Relaxed surfaces of GeAl3Ni4 (Im-3m)

Miller indices refer to the conventional cell with roughly a = 5.7 Å. A slab's termination, or an adsorbate's site, needn't be the most stable one. Unless it was free, the lattice is the bulk crystal's, which may come from another functional.

A (110) slab (9 Al, 3 Ge and 12 Ni atoms), relaxed in r2SCAN with the first 8 atoms held:
24
Lattice="4.9663 0 0 -1.6554 4.6822 0 0 0 24.1174" pbc="T T F"
Al 0 0 11.045
Ni 2.483 0 11.045
Ni -0.828 2.341 11.045
Ge 1.655 2.341 11.045
Ni 0.828 1.171 13.072
Al 3.311 1.171 13.072
Al 0 3.512 13.072
Ni 2.483 3.512 13.072
Ge 0 0 6.86
Al 1.655 2.341 6.985
Ni 2.483 0 7.07
Ni -0.828 2.341 7.07
Al 3.33 1.157 8.996
Al -0.019 3.525 8.996
Ni 0.83 1.174 9.053
Ni 2.481 3.508 9.053
Ge 0 0 15.087
Ni 2.483 0 15.091
Ni -0.828 2.341 15.091
Al 1.655 2.341 15.108
Ni 0.807 1.142 16.993
Ni 2.503 3.54 16.993
Al 3.282 1.191 17.245
Al 0.029 3.491 17.245

A (211) slab (15 Al, 5 Ge and 20 Ni atoms), relaxed in r2SCAN with the first 12 atoms held:
40
Lattice="4.9663 0 0 0 8.1099 0 0 0 25.6856" pbc="T T F"
Ni 0.828 0 11.672
Ge 3.311 0 11.672
Ni 0.828 4.055 11.672
Al 3.311 4.055 11.672
Al 1.655 2.027 12.843
Ni 4.139 2.027 12.843
Al 1.655 6.082 12.843
Ni 4.139 6.082 12.843
Al 0 0 14.013
Ni 2.483 0 14.013
Ge 0 4.055 14.013
Ni 2.483 4.055 14.013
Ge 4.93 0 7.02
Ni 2.393 0 7.199
Al 3.335 1.995 8.109
Al 3.335 6.115 8.109
Ni 0.835 1.971 8.264
Ni 0.835 6.139 8.264
Ge 1.66 4.055 9.119
Ni 4.162 4.055 9.251
Al 1.63 0 9.384
Ni 4.124 0 9.464
Al 0.003 2.062 10.501
Ni 2.484 2.079 10.495
Al 0.003 6.047 10.501
Ni 2.484 6.031 10.495
Ni 0.801 2.087 15.207
Al 3.304 2.053 15.188
Ni 0.801 6.023 15.207
Al 3.304 6.057 15.188
Ge 1.628 0 16.228
Ni 4.135 0 16.28
Ni 4.11 4.055 16.397
Al 1.666 4.055 16.585
Ni 2.453 1.906 17.4
Ni 2.453 6.204 17.4
Al 4.922 2.084 17.648
Al 4.922 6.026 17.648
Ni 0.9 0 18.395
Al 3.358 0 18.668

A (321) slab (21 Al, 7 Ge and 28 Ni atoms), relaxed in r2SCAN with the first 24 atoms held:
56
Lattice="4.9663 0 0 -1.6554 12.3881 0 0 0 25.4747" pbc="T T F"
Al 0 1.327 10.822
Ni 2.483 1.327 10.822
Ni -0.828 7.521 10.822
Al 1.655 7.521 10.822
Al 0 5.309 11.588
Ni 2.483 5.309 11.588
Ni -0.828 11.503 11.588
Ge 1.655 11.503 11.588
Ni 0.828 3.097 12.354
Al 3.311 3.097 12.354
Al 0 9.291 12.354
Ni 2.483 9.291 12.354
Al 1.655 0.885 13.12
Ni 4.139 0.885 13.12
Ni 0.828 7.079 13.12
Ge 3.311 7.079 13.12
Al 1.655 4.867 13.887
Ni 4.139 4.867 13.887
Ni 0.828 11.061 13.887
Al 3.311 11.061 13.887
Ge 0 2.655 14.653
Ni 2.483 2.655 14.653
Ni -0.828 8.849 14.653
Al 1.655 8.849 14.653
Ge 3.282 12.33 7.028
Ni 0.745 12.309 7.201
Al 1.666 10.171 7.744
Ni -0.831 10.114 7.879
Ge 0.003 7.899 8.369
Al 3.328 1.73 8.465
Ni 0.829 1.687 8.617
Ni 2.479 7.992 8.594
Al 3.323 5.762 9.248
Al -0.048 11.908 9.322
Ni 0.837 5.843 9.352
Ni 2.452 11.913 9.41
Ge 1.663 3.59 9.852
Ni 4.165 3.543 9.976
Ni 0.833 9.716 10.097
Al 3.325 9.695 10.062
Ni 0.809 0.467 15.404
Al 3.306 0.464 15.409
Ni 2.47 6.641 15.441
Al 0.02 6.597 15.625
Ni 0.805 4.314 16.073
Ge 0.002 10.673 16.084
Ni 2.498 10.651 16.117
Al 3.278 4.459 16.309
Ni 4.142 2.192 16.831
Ni 0.808 8.566 16.852
Al 1.675 2.255 17.098
Al 3.281 8.355 17.052
Ni 0.814 12.386 17.573
Al 4.939 0.096 17.834
Ni -0.758 10.281 18.188
Al 1.696 10.233 18.445
